Relaxed structures from a DFT study of these cases:
- HfCl4 adsorbed on a full inhibitor layer of butylphosphonic acid (bound by BuPO3H2 + OH* → PC4H10O3* + H2O; 4.7 per nm²) on amorphous Ta2O5 with 4.7 OH per nm²
- the reaction [C4H9O3P]H* + HfCl4 → [C4H9O3P]HfCl3* + HCl at a full inhibitor layer of butylphosphonic acid (bound by BuPO3H2 + OH* → PC4H10O3* + H2O; 4.7 per nm²) on amorphous Ta2O5 with 4.7 OH per nm²
- HfCl4 adsorbed on a full inhibitor layer of butylphosphonic acid (bound by BuPO3H2 + OH* → PC4H10O3* + H2O; 4.7 per nm²), less one molecule per cell, on amorphous Ta2O5 with 4.7 OH per nm²
- the reaction [C4H9O3P]H* + HfCl4 → [C4H9O3P]HfCl3* + HCl at a full inhibitor layer of butylphosphonic acid (bound by BuPO3H2 + OH* → PC4H10O3* + H2O; 4.7 per nm²), less one molecule per cell, on amorphous Ta2O5 with 4.7 OH per nm²
- the reaction O-H* + HfCl4 → O-HfCl3* + HCl at a full inhibitor layer of butylphosphonic acid (bound by BuPO3H2 + OH* → PC4H10O3* + H2O; 4.7 per nm²), less one molecule per cell, on amorphous Ta2O5 with 4.7 OH per nm²

They can include metastable forms and reference structures, such as a clean host or a free molecule. Learned potentials proposed many of the starting structures, and made any amorphous part.

A slab (C20H57O76P5Ta24), relaxed in r2SCAN+rVV10 with the first 49 atoms held:
182
Lattice="11.1278 0 0 -0.443 11.4116 0 0 0 32.5" pbc="T T F"
H 3.724 9.519 6
H 2.882 7.387 6.176
O 2.842 9.295 6.318
O 2.924 6.495 6.567
H 0.595 9.244 6.573
H 1.854 0.684 7.546
O 0.745 9.534 7.479
H 6.773 5.905 7.679
O 9.882 7.999 7.74
O 7.698 6.181 7.752
O 4.599 10.291 7.785
O 2.536 0.328 8.125
O 4.84 5.154 8.054
Ta 2.679 9.712 8.248
Ta 3.183 6.081 8.387
O 7.596 0.341 8.471
O 9.711 10.951 8.577
H 5.228 4.593 8.747
O 1.61 5.16 8.701
O 10.525 2.332 8.774
O 10.202 5.142 8.752
Ta 9.133 6.652 8.841
O 3.209 7.957 8.753
Ta 5.841 0.005 9.033
O 1.934 2.64 8.963
Ta 10.502 9.309 9.037
O 4.866 1.625 9.154
Ta 9.224 1.087 9.33
Ta 0.371 3.85 9.551
O 7.918 2.576 9.663
O 1.227 9.525 9.707
Ta 3.028 1.444 9.814
O 8.508 8.423 9.819
O 3.427 10.754 9.916
O -0.254 7.551 10.129
O 3.652 5.793 10.381
O 8.093 5.995 10.474
O 5.946 4.169 10.618
O 5.814 10.594 10.649
Ta 7.89 4.029 10.814
O 9.86 3.814 10.904
O 9.649 0.663 11.041
O 5.704 8.032 10.97
O 10.435 9.963 11.014
O 1.763 1.004 11.234
O 3.557 2.826 11.165
O 1.224 3.877 11.188
Ta 7.494 7.897 11.373
O 2.809 8.551 11.393
Ta 0.801 8.449 11.533
Ta 4.307 4.612 11.574
Ta 4.333 9.554 11.6
Ta -0.256 11.356 12.294
O 1.326 6.798 12.411
O 7.547 9.441 12.529
O 11.035 1.983 12.569
O 8.062 3.73 12.628
O 10.094 7.989 12.557
O 3.675 11.023 12.63
Ta 2 2.601 12.695
O 0.956 9.904 12.769
O 5.434 5.401 12.908
Ta 10.104 3.571 12.973
O 2.904 4.632 12.983
O 7.789 6.802 12.966
O 10.491 5.399 13.289
O 4.867 8.803 13.298
O 1.631 0.8 13.715
O 3.564 2.222 13.674
O 9.697 10.94 13.686
O 0.879 3.714 13.882
Ta 1.469 5.718 13.934
Ta 9.728 7.119 14.14
Ta 8.058 10.068 14.211
Ta 3.464 0.327 14.284
Ta 6.661 5.803 14.278
H 8.707 1.386 14.543
O 8.106 0.618 14.629
O 9.324 3.025 14.643
O 2.974 6.929 14.564
O 5.277 0.776 14.846
O 0.277 7.144 14.849
Ta 4.135 8.277 14.964
O 3.152 9.885 15.024
O 8.528 5.714 15.085
O 8.866 8.618 15.052
O 5.84 7.142 15.223
O 6.635 4.292 15.351
O 6.542 10.079 15.393
O 1.464 5.18 15.93
Ta 6.624 0.512 16.079
Ta 8.403 3.823 16.147
O 3.015 0.833 16.259
O 7.153 2.273 16.385
O 10.197 4.717 16.669
H 6.594 7.172 16.948
O 4.342 8.245 16.96
P 0.456 5.172 17.082
O 9.426 2.376 17.347
O 5.169 0.108 17.416
O 8.056 0.164 17.615
P 3.682 0.529 17.596
O 0.249 6.576 17.735
O 7.236 7.091 17.686
H 1.084 3.069 17.755
H 1.007 7.225 17.812
O 7.747 4.593 17.893
H 4.145 2.78 18.142
O 2.118 8.396 18.15
H 2.244 9.928 18.141
P 8.821 1.318 18.273
C 1.141 4.035 18.269
P 3.553 7.932 18.252
H 2.197 4.302 18.355
O 2.437 10.897 18.409
O 3.55 6.395 18.521
P 7.176 5.837 18.634
C 3.712 1.934 18.688
H 10.017 11.123 18.668
H 4.473 6.018 18.761
H 2.677 2.186 18.92
H 7.604 2.949 18.946
O 5.821 5.554 19.196
H 4.754 9.736 19.178
C 10.116 0.565 19.257
H 10.949 1.268 19.322
O 7.856 2.071 19.293
H 9.306 6.511 19.381
H 10.53 3.885 19.553
C 0.492 3.967 19.65
C 4.478 8.746 19.552
H 5.521 1.384 19.73
H 5.409 8.181 19.657
C 8.379 6.233 19.893
C 4.489 1.649 19.977
H 0.818 3.035 20.128
H 0.41 6.046 20.232
H 7.732 8.245 20.332
H 4.82 3.736 20.379
H 8.574 5.296 20.428
H 4.05 0.781 20.479
C 0.858 5.115 20.586
H 1.941 5.27 20.551
H 8.191 11.17 20.628
C 9.662 0.138 20.663
H 2.825 9.421 20.752
C 4.487 2.846 20.922
C 7.923 7.311 20.872
C 3.751 8.854 20.89
H 9.841 10.711 20.991
H 3.459 3.047 21.25
H 3.46 7.858 21.242
H 9.265 2.158 21.283
H 6.971 7.005 21.32
H 9.871 7.943 21.527
H 4.966 10.498 21.546
C 9.764 1.271 21.681
H 10.819 1.54 21.8
H 6.422 2.47 21.807
C 4.62 9.536 21.942
C 0.423 4.825 22.016
C 8.947 7.56 21.974
C 5.387 2.619 22.128
H 10.481 4.605 22.067
H 5.521 8.936 22.108
H 0.951 3.954 22.415
H 9.21 6.605 22.441
H 8.124 9.47 22.59
H 5.085 1.731 22.692
H 0.62 5.669 22.678
H 5.367 3.47 22.811
H 8.106 0.669 22.938
C 9.166 0.917 23.034
C 8.433 8.521 23.035
H 3 10.373 23.115
C 3.89 9.753 23.259
H 9.668 0.056 23.48
H 7.565 8.103 23.552
H 9.249 1.752 23.733
H 3.562 8.803 23.687
H 9.195 8.737 23.786
H 4.527 10.248 23.994

A slab (C20H57O76P5Ta24), relaxed in r2SCAN+rVV10 with the first 49 atoms held:
182
Lattice="11.1278 0 0 -0.443 11.4116 0 0 0 32.5" pbc="T T F"
H 3.724 9.519 6
H 2.882 7.387 6.176
O 2.842 9.295 6.318
O 2.924 6.495 6.567
H 0.595 9.244 6.573
H 1.854 0.684 7.546
O 0.745 9.534 7.479
H 6.773 5.905 7.679
O 9.882 7.999 7.74
O 7.698 6.181 7.752
O 4.599 10.291 7.785
O 2.536 0.328 8.125
O 4.84 5.154 8.054
Ta 2.679 9.712 8.248
Ta 3.183 6.081 8.387
O 7.596 0.341 8.471
O 9.711 10.951 8.577
H 5.228 4.593 8.747
O 1.61 5.16 8.701
O 10.525 2.332 8.774
O 10.202 5.142 8.752
Ta 9.133 6.652 8.841
O 3.209 7.957 8.753
Ta 5.841 0.005 9.033
O 1.934 2.64 8.963
Ta 10.502 9.309 9.037
O 4.866 1.625 9.154
Ta 9.224 1.087 9.33
Ta 0.371 3.85 9.551
O 7.918 2.576 9.663
O 1.227 9.525 9.707
Ta 3.028 1.444 9.814
O 8.508 8.423 9.819
O 3.427 10.754 9.916
O -0.254 7.551 10.129
O 3.652 5.793 10.381
O 8.093 5.995 10.474
O 5.946 4.169 10.618
O 5.814 10.594 10.649
Ta 7.89 4.029 10.814
O 9.86 3.814 10.904
O 9.649 0.663 11.041
O 5.704 8.032 10.97
O 10.435 9.963 11.014
O 1.763 1.004 11.234
O 3.557 2.826 11.165
O 1.224 3.877 11.188
Ta 7.494 7.897 11.373
O 2.809 8.551 11.393
Ta 0.799 8.447 11.536
Ta 4.31 4.616 11.575
Ta 4.333 9.552 11.596
Ta -0.251 11.361 12.289
O 1.335 6.807 12.43
O 7.564 9.46 12.494
O 11.038 1.989 12.571
O 8.061 3.735 12.627
O 10.108 7.99 12.565
O 3.672 11.025 12.624
Ta 1.997 2.61 12.697
O 0.962 9.912 12.763
O 5.433 5.424 12.899
Ta 10.1 3.576 12.982
O 2.903 4.638 12.985
O 7.787 6.814 12.966
O 10.494 5.403 13.287
O 4.869 8.802 13.295
O 1.63 0.803 13.724
O 3.558 2.229 13.675
O 9.72 10.957 13.707
O 0.881 3.721 13.892
Ta 1.477 5.722 13.949
Ta 9.727 7.116 14.145
Ta 8.062 10.086 14.172
Ta 3.467 0.327 14.275
Ta 6.661 5.803 14.279
H 8.65 1.426 14.43
O 8.055 0.649 14.497
O 9.323 3.024 14.643
O 2.981 6.941 14.584
O 5.278 0.798 14.811
O 0.273 7.13 14.872
Ta 4.151 8.286 14.969
O 8.854 8.625 15.025
O 3.158 9.893 15.019
O 8.522 5.728 15.083
O 5.836 7.132 15.244
O 6.644 4.257 15.293
O 6.534 10.081 15.324
Ta 6.643 0.524 16.017
O 1.511 5.169 15.951
Ta 8.391 3.823 16.167
O 3.046 0.83 16.28
O 7.166 2.265 16.388
H 0.013 0.444 16.53
O 10.23 4.705 16.622
H 6.684 7.338 16.99
O 4.371 8.325 16.972
H 9.706 9.65 17.036
P 0.476 5.148 17.078
O 5.236 0.095 17.373
O 8.218 0.086 17.376
O 9.404 2.429 17.393
H 0.264 9.692 17.482
C 10.885 0.193 17.567
P 3.778 0.588 17.594
O 0.263 6.559 17.736
C 10.409 10.083 17.749
H 1.149 3.055 17.796
O 7.755 4.749 17.776
H 1.014 7.205 17.788
O 7.278 7.248 17.764
P 9.327 1.001 17.901
H 4.061 2.918 17.965
O 2.137 8.485 18.15
H 0.522 0.664 18.191
P 3.555 7.971 18.236
H 2.343 10.044 18.219
C 1.092 4.018 18.315
O 3.506 6.422 18.423
H 2.115 4.327 18.539
O 2.565 11 18.499
C 3.931 2.048 18.615
P 7.165 5.914 18.603
H 4.432 6.034 18.64
H 6.041 2.077 19.031
O 5.783 5.617 19.081
H 10.084 8.506 19.138
C 10.033 9.598 19.148
H 2.988 2.174 19.155
H 10.303 3.945 19.302
H 4.742 9.69 19.341
H 8.974 9.827 19.338
O 9.127 1.165 19.477
H 9.284 6.423 19.489
C 5.113 1.91 19.588
C 0.231 3.922 19.582
C 4.455 8.674 19.618
H 5.375 8.09 19.712
H 8.897 0.33 19.902
C 8.317 6.175 19.94
H 5.165 0.886 19.973
H 0.39 2.937 20.037
H 0.822 9.823 20.109
H 0.451 5.987 20.179
C -0.21 10.134 20.268
H -0.221 11.226 20.32
H 4.894 3.893 20.376
H 8.434 5.201 20.426
H 7.732 8.187 20.441
C 0.528 4.994 20.632
H 2.705 4.966 20.573
C 5.045 2.882 20.757
H 2.829 9.36 20.845
C 3.646 8.635 20.917
H 7.189 3.076 20.961
C 7.879 7.228 20.951
H 3.181 7.65 21.027
H 10.599 9.757 21.242
C 1.892 4.836 21.29
H 5.858 10.391 21.313
H 4.18 2.638 21.383
H 10.878 4.943 21.401
H 6.907 6.943 21.366
C 6.322 2.842 21.585
H 1.996 3.845 21.74
H 9.872 7.612 21.651
H 6.489 1.849 22.013
H 4.402 11.095 22.018
H 2.036 5.575 22.081
C 8.886 7.405 22.08
C 5.146 10.303 22.139
C 4.482 8.933 22.16
H 5.245 8.156 22.272
H 6.291 3.56 22.407
H 8.404 9.473 22.515
H 8.985 6.459 22.624
C 8.489 8.517 23.04
H 3.836 8.857 23.04
H 5.692 10.495 23.064
H 7.519 8.311 23.5
H 9.22 8.64 23.84

A slab (C20H57O76P5Ta24), relaxed in r2SCAN+rVV10 with the first 49 atoms held:
182
Lattice="11.1278 0 0 -0.443 11.4116 0 0 0 32.5" pbc="T T F"
H 3.724 9.519 6
H 2.882 7.387 6.176
O 2.842 9.295 6.318
O 2.924 6.495 6.567
H 0.595 9.244 6.573
H 1.854 0.684 7.546
O 0.745 9.534 7.479
H 6.773 5.905 7.679
O 9.882 7.999 7.74
O 7.698 6.181 7.752
O 4.599 10.291 7.785
O 2.536 0.328 8.125
O 4.84 5.154 8.054
Ta 2.679 9.712 8.248
Ta 3.183 6.081 8.387
O 7.596 0.341 8.471
O 9.711 10.951 8.577
H 5.228 4.593 8.747
O 1.61 5.16 8.701
O 10.525 2.332 8.774
O 10.202 5.142 8.752
Ta 9.133 6.652 8.841
O 3.209 7.957 8.753
Ta 5.841 0.005 9.033
O 1.934 2.64 8.963
Ta 10.502 9.309 9.037
O 4.866 1.625 9.154
Ta 9.224 1.087 9.33
Ta 0.371 3.85 9.551
O 7.918 2.576 9.663
O 1.227 9.525 9.707
Ta 3.028 1.444 9.814
O 8.508 8.423 9.819
O 3.427 10.754 9.916
O -0.254 7.551 10.129
O 3.652 5.793 10.381
O 8.093 5.995 10.474
O 5.946 4.169 10.618
O 5.814 10.594 10.649
Ta 7.89 4.029 10.814
O 9.86 3.814 10.904
O 9.649 0.663 11.041
O 5.704 8.032 10.97
O 10.435 9.963 11.014
O 1.763 1.004 11.234
O 3.557 2.826 11.165
O 1.224 3.877 11.188
Ta 7.494 7.897 11.373
O 2.809 8.551 11.393
Ta 0.804 8.458 11.537
Ta 4.315 4.605 11.574
Ta 4.327 9.566 11.581
Ta -0.274 11.362 12.303
O 1.347 6.813 12.438
O -0.074 1.987 12.54
O 8.05 3.787 12.628
O 10.169 7.992 12.607
O 7.622 9.397 12.559
O 3.664 11.029 12.628
Ta 1.989 2.6 12.687
O 0.959 9.919 12.767
O 5.464 5.303 12.943
Ta 10.119 3.582 12.951
O 2.899 4.633 12.976
O 7.812 6.781 12.98
O 4.86 8.784 13.244
O 10.513 5.411 13.266
O 1.618 0.796 13.74
O 3.529 2.235 13.688
O 9.691 10.997 13.72
O 0.869 3.711 13.882
Ta 1.482 5.703 13.923
O 7.773 0.635 14.079
H 8.406 1.377 14.068
Ta 9.719 7.109 14.158
Ta 8.048 10.105 14.246
Ta 3.451 0.324 14.279
Ta 6.709 5.725 14.299
O 9.306 2.954 14.537
O 2.974 6.93 14.563
O 5.242 0.889 14.788
Ta 4.18 8.262 14.917
O 0.259 7.039 14.97
O 3.212 9.888 15.008
O 8.585 5.686 15.113
O 5.817 7.087 15.139
O 8.865 8.599 15.056
O 6.392 10.023 15.219
O 6.733 4.229 15.416
Ta 6.657 0.511 15.869
O 1.691 5.03 15.939
Ta 8.534 3.725 16.142
H -0.11 11.316 16.194
O 3.118 0.728 16.322
O 7.329 2.151 16.403
O 8.25 11.277 16.39
O 10.372 4.6 16.515
H 0.414 7.116 16.943
O 9.744 2.183 16.995
P 0.612 5.017 17.027
H 3.868 5.651 17.011
O 4.188 8.249 16.957
H 6.859 7.843 17.055
O 5.391 0.127 17.341
P 9.608 0.701 17.345
C -0.363 11.333 17.261
O 4.704 5.834 17.472
H 0.58 9.425 17.455
P 3.85 0.228 17.568
H 9.958 9.346 17.607
H 3.33 9.455 17.634
H 0.799 0.596 17.734
O 0.513 6.463 17.66
H 1.243 2.981 17.942
C -0.287 9.932 17.889
O 8.026 4.306 17.982
O 2.894 10.252 18.041
P 4.806 7.336 18.093
C 6.568 7.691 18.096
H 5.399 4.503 18.315
C 1.118 3.978 18.378
H 7.124 6.816 18.444
H 3.798 2.317 18.65
H 7.847 9.342 18.596
H 2.1 4.32 18.724
O 9.047 0.544 18.78
O 5.717 3.737 18.847
H 6.152 9.717 18.752
C 6.894 8.933 18.942
C 3.575 1.293 18.957
H 8.458 1.327 19.129
H 10.249 3.686 19.12
H 2.51 1.237 19.205
P 7.251 3.749 19.219
O 4.11 7.475 19.376
C -0.134 9.967 19.408
C 0.102 3.953 19.521
O 7.646 2.383 19.66
H 0.924 8.092 19.683
H 0.753 10.563 19.651
H 10.295 7.943 19.751
H 10.138 10.486 19.844
H 5.495 1.024 19.888
H 0.015 4.958 19.948
C 0.011 8.584 20.024
C 4.443 0.887 20.153
H 0.56 1.959 20.174
H 7.004 5.871 20.252
C 6.972 8.667 20.441
H 3.854 11.235 20.371
C 7.496 4.938 20.534
C 0.48 2.961 20.614
H 8.571 5.143 20.584
H 7.799 7.974 20.636
H 6.052 8.17 20.764
H 8.104 10.449 20.948
H 1.472 3.213 21.005
H 4.224 2.775 21.144
H 0.047 8.645 21.113
H 6.362 10.645 21.075
C 7.182 9.944 21.242
C 4.131 1.713 21.394
H 9.609 2.619 21.364
H 3.088 1.552 21.689
C 10.586 2.93 21.741
H 5.901 4.237 21.805
C 6.969 4.464 21.887
H 7.465 3.531 22.165
H 10.476 3.918 22.197
H 6.102 1.499 22.259
H 7.232 9.738 22.313
C 5.058 1.363 22.55
H 10.881 2.232 22.527
H 6.685 6.44 22.686
H 4.931 0.32 22.849
C 7.18 5.508 22.977
H 8.249 5.738 23.051
H 4.866 1.989 23.423
H 5.582 4.841 24.278
C 6.655 5.04 24.327
H 7.148 4.118 24.641
H 6.819 5.789 25.103

A slab (C20H57O76P5Ta24), relaxed in r2SCAN+rVV10 with the first 49 atoms held:
182
Lattice="11.1278 0 0 -0.443 11.4116 0 0 0 32.5" pbc="T T F"
H 3.724 9.519 6
H 2.882 7.387 6.176
O 2.842 9.295 6.318
O 2.924 6.495 6.567
H 0.595 9.244 6.573
H 1.854 0.684 7.546
O 0.745 9.534 7.479
H 6.773 5.905 7.679
O 9.882 7.999 7.74
O 7.698 6.181 7.752
O 4.599 10.291 7.785
O 2.536 0.328 8.125
O 4.84 5.154 8.054
Ta 2.679 9.712 8.248
Ta 3.183 6.081 8.387
O 7.596 0.341 8.471
O 9.711 10.951 8.577
H 5.228 4.593 8.747
O 1.61 5.16 8.701
O 10.525 2.332 8.774
O 10.202 5.142 8.752
Ta 9.133 6.652 8.841
O 3.209 7.957 8.753
Ta 5.841 0.005 9.033
O 1.934 2.64 8.963
Ta 10.502 9.309 9.037
O 4.866 1.625 9.154
Ta 9.224 1.087 9.33
Ta 0.371 3.85 9.551
O 7.918 2.576 9.663
O 1.227 9.525 9.707
Ta 3.028 1.444 9.814
O 8.508 8.423 9.819
O 3.427 10.754 9.916
O -0.254 7.551 10.129
O 3.652 5.793 10.381
O 8.093 5.995 10.474
O 5.946 4.169 10.618
O 5.814 10.594 10.649
Ta 7.89 4.029 10.814
O 9.86 3.814 10.904
O 9.649 0.663 11.041
O 5.704 8.032 10.97
O 10.435 9.963 11.014
O 1.763 1.004 11.234
O 3.557 2.826 11.165
O 1.224 3.877 11.188
Ta 7.494 7.897 11.373
O 2.809 8.551 11.393
Ta 0.8 8.449 11.533
Ta 4.308 4.612 11.576
Ta 4.333 9.553 11.596
Ta -0.256 11.356 12.296
O 1.325 6.8 12.414
O 7.551 9.447 12.519
O 11.039 1.984 12.568
O 8.06 3.735 12.627
O 10.09 7.986 12.555
O 3.678 11.022 12.627
Ta 1.999 2.603 12.695
O 0.955 9.903 12.77
O 5.436 5.386 12.921
Ta 10.105 3.575 12.97
O 2.901 4.636 12.981
O 7.779 6.806 12.97
O 10.489 5.402 13.289
O 4.868 8.799 13.292
O 1.634 0.799 13.716
O 3.564 2.225 13.671
O 9.7 10.948 13.693
O 0.879 3.718 13.884
Ta 1.469 5.722 13.938
Ta 9.724 7.122 14.141
Ta 8.054 10.075 14.199
Ta 3.469 0.329 14.28
Ta 6.66 5.802 14.291
H 8.675 1.395 14.486
O 8.068 0.63 14.558
O 9.314 3.02 14.627
O 2.977 6.936 14.567
O 5.28 0.789 14.833
O 0.275 7.143 14.85
Ta 4.147 8.278 14.961
O 8.863 8.623 15.047
O 3.171 9.892 15.03
O 8.529 5.721 15.087
O 5.845 7.145 15.231
O 6.643 4.298 15.385
O 6.527 10.077 15.363
O 1.472 5.183 15.94
Ta 6.632 0.516 16.056
Ta 8.418 3.815 16.148
O 3.033 0.846 16.255
O 7.172 2.262 16.406
O 10.202 4.71 16.638
O 4.347 8.243 16.968
P 0.448 5.18 17.077
H 6.606 7.171 17.13
O 9.489 2.346 17.272
O 5.199 0.143 17.422
O 8.168 0.096 17.469
P 3.712 0.569 17.592
O 0.215 6.587 17.714
H 0.951 7.26 17.746
H 1.022 3.075 17.792
O 7.812 4.534 17.933
O 7.171 7.008 17.912
O 2.061 8.468 18.039
H 11.037 0.072 18.071
P 8.993 1.195 18.146
H 4.143 2.839 18.108
H 2.248 9.988 18.104
P 3.469 7.943 18.202
C 1.091 4.048 18.292
H 2.148 4.294 18.404
O 3.378 6.406 18.441
O 2.474 10.938 18.415
H 4.277 5.93 18.57
C 3.721 1.991 18.659
P 6.985 5.628 18.656
O 5.557 5.234 18.835
C 10.398 0.401 18.899
H 2.677 2.22 18.873
H 7.828 2.721 19.066
H 9.035 9.892 19.223
O 8.141 1.839 19.334
H 4.61 9.708 19.271
H 10.956 1.165 19.448
H 10.438 3.979 19.527
C 4.33 8.696 19.579
H 0.358 9.636 19.571
H 5.547 1.611 19.749
C 0.399 4.02 19.655
H 5.265 8.142 19.707
C 9.597 10.631 19.802
C 4.483 1.748 19.964
H 8.878 6.141 19.977
H 0.676 3.084 20.157
C 7.852 5.837 20.21
H 0.427 6.118 20.156
H 4.134 0.816 20.422
C -0.283 9.979 20.388
H 4.563 3.835 20.457
H 7.916 4.822 20.624
C 0.783 5.174 20.576
H 1.876 5.252 20.607
H 8.939 10.969 20.61
H 9.97 8.037 20.737
H 2.566 9.236 20.684
H 7.3 7.806 20.895
C 3.515 8.721 20.868
H 0.295 10.73 20.94
C 4.297 2.897 20.951
H 3.235 2.971 21.219
C 7.204 6.767 21.231
H 3.26 7.697 21.168
H 6.131 6.552 21.295
C 10.511 8.805 21.295
H 0.285 8.343 21.702
H 4.513 10.436 21.688
H 6.2 2.654 21.957
H 10.278 4.858 21.971
C 0.237 4.977 21.983
C 4.259 9.417 22.001
H 9.881 9.115 22.134
C 5.137 2.713 22.207
H 5.212 8.908 22.171
H 0.658 4.081 22.446
H 8.909 6.787 22.539
H 0.468 5.826 22.629
C 7.832 6.612 22.613
H 4.874 1.788 22.729
H 5.001 3.54 22.907
H 7.713 5.571 22.938
H 2.513 9.995 23.147
C 3.453 9.456 23.291
H 7.368 8.592 23.364
H 3.204 8.446 23.627
C 7.231 7.547 23.652
H 6.158 7.373 23.767
H 4.002 9.949 24.095
H 7.698 7.406 24.628

A slab (C20Cl3H56HfO76P5Ta24), relaxed in r2SCAN+rVV10 with the first 49 atoms held:
185
Lattice="11.1278 0 0 -0.443 11.4116 0 0 0 32.5" pbc="T T F"
H 3.724 9.519 6
H 2.882 7.387 6.176
O 2.842 9.295 6.318
O 2.924 6.495 6.567
H 0.595 9.244 6.573
H 1.854 0.684 7.546
O 0.745 9.534 7.479
H 6.773 5.905 7.679
O 9.882 7.999 7.74
O 7.698 6.181 7.752
O 4.599 10.291 7.785
O 2.536 0.328 8.125
O 4.84 5.154 8.054
Ta 2.679 9.712 8.248
Ta 3.183 6.081 8.387
O 7.596 0.341 8.471
O 9.711 10.951 8.577
H 5.228 4.593 8.747
O 1.61 5.16 8.701
O 10.525 2.332 8.774
O 10.202 5.142 8.752
Ta 9.133 6.652 8.841
O 3.209 7.957 8.753
Ta 5.841 0.005 9.033
O 1.934 2.64 8.963
Ta 10.502 9.309 9.037
O 4.866 1.625 9.154
Ta 9.224 1.087 9.33
Ta 0.371 3.85 9.551
O 7.918 2.576 9.663
O 1.227 9.525 9.707
Ta 3.028 1.444 9.814
O 8.508 8.423 9.819
O 3.427 10.754 9.916
O -0.254 7.551 10.129
O 3.652 5.793 10.381
O 8.093 5.995 10.474
O 5.946 4.169 10.618
O 5.814 10.594 10.649
Ta 7.89 4.029 10.814
O 9.86 3.814 10.904
O 9.649 0.663 11.041
O 5.704 8.032 10.97
O 10.435 9.963 11.014
O 1.763 1.004 11.234
O 3.557 2.826 11.165
O 1.224 3.877 11.188
Ta 7.494 7.897 11.373
O 2.809 8.551 11.393
Ta 0.8 8.439 11.533
Ta 4.304 4.596 11.569
Ta 4.34 9.556 11.614
Ta -0.243 11.372 12.273
O 1.342 6.826 12.422
O 11.044 1.979 12.548
O 7.674 9.392 12.529
O 8.04 3.703 12.624
O 10.12 7.988 12.555
Ta 1.977 2.618 12.691
O 3.718 11.019 12.692
O 0.914 9.913 12.793
O 7.741 6.751 12.932
Ta 10.077 3.541 12.998
O 2.877 4.623 12.964
O 5.42 5.275 12.984
O 10.535 5.381 13.179
O 4.885 8.764 13.295
O 3.555 2.224 13.64
O 1.629 0.803 13.728
O 9.625 11.085 13.73
O 0.865 3.688 13.9
Ta 1.432 5.681 13.921
Ta 9.703 7.055 14.084
Ta 8.142 10.087 14.222
Ta 3.46 0.367 14.318
Ta 6.666 5.746 14.296
O 6.574 11.118 14.321
O 2.935 6.906 14.55
O 9.368 3.058 14.657
O 8.594 5.564 14.892
O 0.22 7.04 14.885
Ta 4.121 8.216 14.932
O 8.663 8.439 14.963
O 3.263 9.88 15.039
O 5.118 1.054 15.082
O 5.872 7.159 15.143
O 6.629 4.329 15.552
O 1.581 5.1 15.892
Ta 6.597 0.522 16.046
O 7.535 2.07 16.029
Ta 8.445 3.885 16.15
O 2.911 0.645 16.304
O 7.695 10.52 16.347
O 10.393 4.293 16.603
O 4.477 8.186 16.95
P 0.6 4.877 17.044
O 8.192 5.563 17.354
H 6.339 7.685 17.388
O 4.704 11.285 17.351
P 3.628 0.164 17.568
H 1.401 2.784 17.607
Cl 10.179 8.858 17.649
O 0.286 6.185 17.814
H 1.016 6.885 17.804
O 2.163 7.893 17.849
H 2.213 9.482 17.808
Cl 10.757 0.826 17.936
O 8.542 3.133 18.067
P 3.616 7.593 18.102
O 6.961 7.615 18.14
Hf 8.679 10.582 18.067
C 1.378 3.73 18.152
O 3.808 6.043 18.177
O 2.454 10.374 18.206
O 7.575 0.754 18.312
H 2.411 4.066 18.268
H 4.737 5.738 18.436
P 7.399 6.13 18.507
H 3.989 2.271 18.585
C 3.472 1.357 18.876
H 2.404 1.571 18.936
P 7.689 2.18 18.9
O 6.173 5.298 18.872
O 6.243 2.749 19.005
H 6.207 3.777 18.952
H 10.72 3.681 19.373
H 4.533 9.334 19.424
C 0.677 3.611 19.51
C 4.239 8.301 19.627
H 9.177 7.138 19.661
H 0.853 2.609 19.917
C 8.458 6.356 19.925
H 5.153 7.758 19.881
H 9.037 5.43 20.024
H 5.011 0.55 20.171
C 3.957 0.843 20.231
H 0.896 5.647 20.179
Cl 8.121 9.974 20.3
H 9.372 1.564 20.421
C 8.437 2.124 20.521
C 1.143 4.642 20.532
H 2.35 8.821 20.522
H 2.947 11.354 20.488
H 2.237 4.601 20.607
H 8.723 3.156 20.75
C 3.237 8.233 20.778
H 2.895 7.201 20.918
H 7.048 7.55 21.026
H 4.449 2.725 21.146
C 7.705 6.695 21.21
H 7.096 0.619 21.307
C 3.769 1.885 21.328
H 2.755 2.292 21.262
H 7.056 5.858 21.491
C 7.57 1.547 21.639
H 10.56 4.432 21.847
H 6.765 2.25 21.875
C 0.524 4.4 21.901
H 4.241 9.756 21.913
H 9.337 7.817 22.028
C 3.847 8.746 22.078
H 0.8 3.416 22.293
H 4.71 8.124 22.342
C 8.637 7.045 22.364
H 9.208 0.566 22.603
H 0.838 5.151 22.629
H 9.242 6.171 22.627
C 3.989 1.305 22.719
H 4.973 0.839 22.801
H 3.245 0.536 22.939
C 8.407 1.259 22.882
H 1.985 9.389 22.981
H 8.895 2.183 23.212
C 2.847 8.761 23.224
H 7.309 8.445 23.339
H 2.472 7.755 23.43
H 3.917 2.072 23.492
C 7.873 7.541 23.583
H 6.657 11.151 23.701
H 7.16 6.791 23.935
C 7.59 0.664 24.019
H 3.292 9.146 24.143
H 6.813 1.353 24.354
H 8.543 7.779 24.411
H 8.22 0.426 24.878
